Relaxed surfaces of AgCuCdGeSe4 (I-4)

Miller indices refer to the conventional cell with roughly a = 6.0 Å, c = 11.5 Å. A slab's termination, or an adsorbate's site, needn't be the most stable one. Unless it was free, the lattice is the bulk crystal's, which may come from another functional.

A (103) slab (4 Ag, 4 Cd, 4 Cu, 4 Ge and 16 Se atoms), relaxed in r2SCAN+rVV10 with the first 12 atoms held:
32
Lattice="5.8628 0 0 -2.9314 10.4536 0 0 0 26.8245" pbc="T T F"
Se 1.681 6.575 11.345
Cu 2.931 8.577 11.701
Se 1.44 10.376 12.187
Cd 0 2.117 12.493
Se 4.182 4.152 12.902
Ag 0 6.11 13.285
Se -1.44 8.271 13.539
Ge 0 10.104 14.078
Se 1.681 1.643 14.514
Cu 2.931 3.644 14.87
Se 1.44 5.444 15.356
Cd 2.931 7.638 15.663
Se 1.47 7.77 7.373
Se 4.739 1.199 7.757
Ge 2.447 9.531 8.395
Se 4.214 4.85 8.907
Cu -0.325 2.911 9.123
Cd -0.11 6.943 9.344
Se -1.583 9.252 9.826
Ag 3.335 0.69 9.869
Se 1.595 2.656 10.412
Ge 2.939 4.597 10.893
Se 1.373 9.792 16.011
Se 4.514 3.26 16.653
Ag 0.392 1.104 16.764
Ge -0.07 5.228 17.229
Se -1.095 7.393 17.639
Cu -0.318 9.85 17.572
Cd 2.493 2.666 18.274
Ag 2.855 6.261 18.712
Se 1.374 0.511 19.083
Se 1.026 4.707 19.274

A (110) slab (6 Ag, 6 Cd, 6 Cu, 6 Ge and 24 Se atoms), relaxed in r2SCAN+rVV10 with the first 24 atoms held:
48
Lattice="8.2913 0 0 0 11.3028 0 0 0 26.8369" pbc="T T F"
Se 6.352 1.382 11.175
Se 2.206 7.033 11.175
Cu 0 0 11.346
Ag 4.146 0 11.346
Ag 0 5.651 11.346
Cu 4.146 5.651 11.346
Se 1.939 1.382 11.516
Se 6.085 7.033 11.516
Se 3.975 4.27 13.285
Se 8.121 9.921 13.285
Ge 2.073 2.826 13.418
Cd 6.218 2.826 13.418
Cd 2.073 8.477 13.418
Ge 6.218 8.477 13.418
Se 0.17 4.27 13.552
Se 4.316 9.921 13.552
Se 2.206 1.382 15.321
Se 6.352 7.033 15.321
Ag 0 0 15.491
Cu 4.146 0 15.491
Cu 0 5.651 15.491
Ag 4.146 5.651 15.491
Se 6.085 1.382 15.662
Se 1.939 7.033 15.662
Se 5.689 1.66 7.232
Se 2.104 7.222 7.21
Ag 7.39 0.026 7.865
Cu 0.647 5.764 8.037
Se 3.881 10.08 8.962
Ge 6.042 2.77 9.201
Se 8.134 4.06 9.23
Se 4.441 4.553 9.22
Ge 2.207 8.394 9.18
Se 0.234 9.84 9.465
Cd 2.283 3.315 9.784
Cd 6.052 8.988 9.772
Cd 2.239 3.336 17.065
Cd 6.009 8.966 17.053
Se 8.057 4.189 17.372
Ge 2.249 8.421 17.636
Se 0.158 9.711 17.607
Se 3.85 10.205 17.617
Ge 6.084 2.743 17.657
Se 4.411 4.428 17.875
Cu 7.644 0.112 18.8
Ag 0.901 5.678 18.972
Se 6.187 1.571 19.627
Se 2.602 7.311 19.605

A (103) slab (8 Ag, 8 Cd, 8 Cu, 8 Ge and 32 Se atoms), relaxed in r2SCAN+rVV10 with the first 22 atoms held:
64
Lattice="10.8568 0 0 3.166 11.2901 0 0 0 27.0782" pbc="T T F"
Se 1.352 0.92 11.599
Se 2.935 6.565 11.599
Cu 4.525 4.82 11.954
Cu 6.108 10.465 11.954
Se 5.077 0.126 12.44
Se 6.66 5.771 12.44
Cd 8.37 3.742 12.747
Cd 9.953 9.387 12.747
Se 10.784 4.81 13.155
Se 12.367 10.455 13.155
Ag 1.359 2.663 13.539
Ag 2.942 8.309 13.539
Se 3.828 3.466 13.793
Se 5.411 9.111 13.793
Ge 5.204 1.585 14.331
Ge 6.787 7.23 14.331
Se 7.46 2.252 14.768
Se 9.043 7.897 14.768
Cu 9.05 0.507 15.124
Cu 10.633 6.152 15.124
Se 11.185 1.457 15.61
Se 12.768 7.102 15.61
Se 2.858 1.07 7.515
Se 4.188 6.404 7.576
Se 9.483 10.79 7.841
Se 7.855 5.086 7.98
Ag 0.731 0.014 8.149
Ge 5.649 5.045 8.654
Ge 7.356 10.861 8.781
Se 11.467 4.598 9.138
Cu 9.257 3.812 9.342
Cu 10.645 9.409 9.262
Se 12.969 10.031 9.294
Cd 3.906 8.061 9.611
Cd 2.266 2.646 9.687
Se 6.456 9.05 10.019
Ag 6.116 0.839 10.125
Se 4.9 3.35 10.091
Ag 7.629 6.531 10.129
Se 8.456 2.045 10.618
Se 10.008 7.692 10.663
Ge 11.544 5.88 11.146
Ge 9.954 0.256 11.199
Cd 3.526 5.027 16.012
Cd 5.192 10.704 15.974
Se 6.066 5.98 16.22
Se 4.51 0.403 16.275
Se 9.798 4.75 16.891
Se 11.436 10.305 16.854
Ag 8.886 9.342 17.029
Ag 7.314 3.707 17.052
Ge 11.338 2.995 17.494
Ge 12.945 8.514 17.56
Cu 4.456 2.231 17.766
Cu 6.559 7.612 17.775
Se 4.453 9.017 17.909
Se 2.67 3.698 18.107
Cd 8.157 1.121 18.446
Cd 9.907 6.88 18.567
Ag 3.832 11.163 18.966
Se 6.259 2.669 19.132
Se 8.011 8.455 19.275
Se 10.466 2.039 19.487
Se 12.282 7.45 19.472

A (102) slab (6 Ag, 6 Cd, 6 Cu, 6 Ge and 24 Se atoms), relaxed in r2SCAN+rVV10 with the first 16 atoms held:
48
Lattice="5.8628 0 0 0 16.2863 0 0 0 24.8703" pbc="T T F"
Se 1.492 3.98 11.269
Ag 2.931 1.812 11.44
Ge 2.931 5.883 11.44
Cu 2.931 9.955 11.44
Cd 2.931 14.026 11.44
Se 1.251 16.103 11.445
Se 1.681 7.922 11.481
Se 1.44 11.814 11.567
Se 4.423 10.013 13.303
Cd 0 3.773 13.475
Se 4.182 5.849 13.479
Ag 0 7.844 13.475
Ge 0 11.916 13.475
Se 4.612 13.955 13.515
Cu 0 15.987 13.475
Se 4.371 1.56 13.601
Se 1.803 12.232 6.945
Se 1.136 4.029 6.998
Se 1.356 8.393 7.249
Se 1.341 16.058 7.486
Ag 2.282 6.075 7.937
Cd 2.504 2.144 8.002
Ge 2.433 10.292 8.015
Cu 2.602 14.146 8.01
Ag 0.43 12.08 9.139
Cu 0.288 3.963 9.178
Se 4.532 14.1 9.305
Cd 5.765 7.896 9.446
Ge 5.841 16.121 9.405
Se 4.697 1.934 9.478
Se 4.351 5.696 9.515
Se 4.274 10.224 9.458
Se 1.626 15.917 15.269
Ge 2.92 1.625 15.526
Se 1.706 3.7 15.534
Cd 2.857 9.953 15.48
Se 1.27 12.035 15.482
Cu 3.133 5.637 15.633
Se 1.548 7.561 15.612
Ag 3.332 13.825 15.853
Ge 5.426 7.772 16.809
Ag 5.394 3.663 16.896
Cu 5.335 11.845 17.014
Cd 5.508 15.649 17.002
Se 4.073 1.557 17.564
Se 4.372 5.907 17.638
Se 4.492 9.758 17.598
Se 4.459 13.636 18.149

A (001) slab (6 Ag, 6 Cd, 6 Cu, 6 Ge and 24 Se atoms), relaxed in r2SCAN+rVV10 with the first 28 atoms held:
48
Lattice="5.8628 0 0 0 11.7257 0 0 0 31.3541" pbc="T T F"
Se 1.251 1.492 11.47
Se 4.612 4.371 11.47
Se 1.251 7.355 11.47
Se 4.612 10.234 11.47
Cu 0 0 12.851
Ag 2.931 2.931 12.851
Cu 0 5.863 12.851
Ag 2.931 8.794 12.851
Se 4.371 1.251 14.233
Se 1.492 4.612 14.233
Se 4.371 7.114 14.233
Se 1.492 10.475 14.233
Ge 2.931 0 15.677
Cd 0 2.931 15.677
Ge 2.931 5.863 15.677
Cd 0 8.794 15.677
Se 1.681 1.44 17.121
Se 4.182 4.423 17.121
Se 1.681 7.303 17.121
Se 4.182 10.286 17.121
Ag 0 0 18.503
Cu 2.931 2.931 18.503
Ag 0 5.863 18.503
Cu 2.931 8.794 18.503
Se 4.423 1.681 19.884
Se 1.44 4.182 19.884
Se 4.423 7.543 19.884
Se 1.44 10.045 19.884
Ag 5.762 0.156 8.071
Cu 3.061 8.603 8.265
Se 4.251 2.008 8.528
Se 1.347 4.207 8.476
Se 4.761 7.217 8.504
Se 1.442 10.068 8.662
Cd 2.874 5.744 9.935
Cd 3.059 0.175 10.045
Ge 0.051 3.023 9.977
Ge 5.813 8.711 10.055
Cd 3.068 5.706 21.329
Ge 5.811 8.881 21.29
Cd 2.879 0.105 21.409
Ge 0.063 2.827 21.379
Se 1.248 7.358 22.698
Se 4.874 10.467 22.794
Se 1.291 1.565 22.877
Se 4.353 3.95 22.882
Cu 5.675 5.703 23.068
Ag 3.041 8.934 23.264

A (101) slab (6 Ag, 6 Cd, 6 Cu, 6 Ge and 24 Se atoms), relaxed in r2SCAN+rVV10 with the first 22 atoms held:
48
Lattice="7.0089 0 0 -2.1047 10.6508 0 0 0 30.0131" pbc="T T F"
Se 3.544 3.446 11.745
Se -1.013 8.771 11.745
Cd 1.052 2.743 12.404
Cd 3.504 8.068 12.404
Se -0.191 4.957 13.231
Se 2.261 10.283 13.231
Cu 4.557 4.356 13.705
Cu 0 9.682 13.705
Se 0.89 0.967 14.393
Se 3.342 6.293 14.393
Ge 5.609 0.645 15.007
Ge 1.052 5.97 15.007
Se 4.524 2.729 15.452
Se -0.033 8.055 15.452
Ag 2.105 2.258 16.308
Ag 4.557 7.584 16.308
Se 1.091 4.575 16.95
Se 3.544 9.9 16.95
Cd 5.609 3.872 17.609
Cd 1.052 9.197 17.609
Se 1.914 0.761 18.436
Se 4.366 6.087 18.436
Se 4.794 9.314 7.86
Se 2.148 4.21 7.996
Cd 2.966 1.937 8.539
Se 5.619 5.298 8.876
Cu 0.157 3.588 9.147
Cu 3.054 8.554 9.088
Se 1.209 10.188 9.098
Ge -1.159 10.077 9.741
Ge 3.518 4.964 9.85
Se -0.085 1.585 10.325
Se 2.235 6.897 10.427
Ag 4.388 1.067 10.993
Ag -0.344 6.328 10.978
Cu 6.673 0.099 18.97
Cu 2.103 5.415 18.967
Se 5.526 2.114 19.622
Se 0.815 7.403 19.565
Ge 3.193 1.98 20.161
Ge 5.549 6.933 20.311
Se 4.175 8.96 20.575
Se 2.259 3.99 20.839
Ag -0.285 3.933 21.038
Ag 1.582 9.156 21.203
Cd -1.027 10.429 21.426
Se 3.211 0.76 22.282
Se 5.567 5.84 22.284
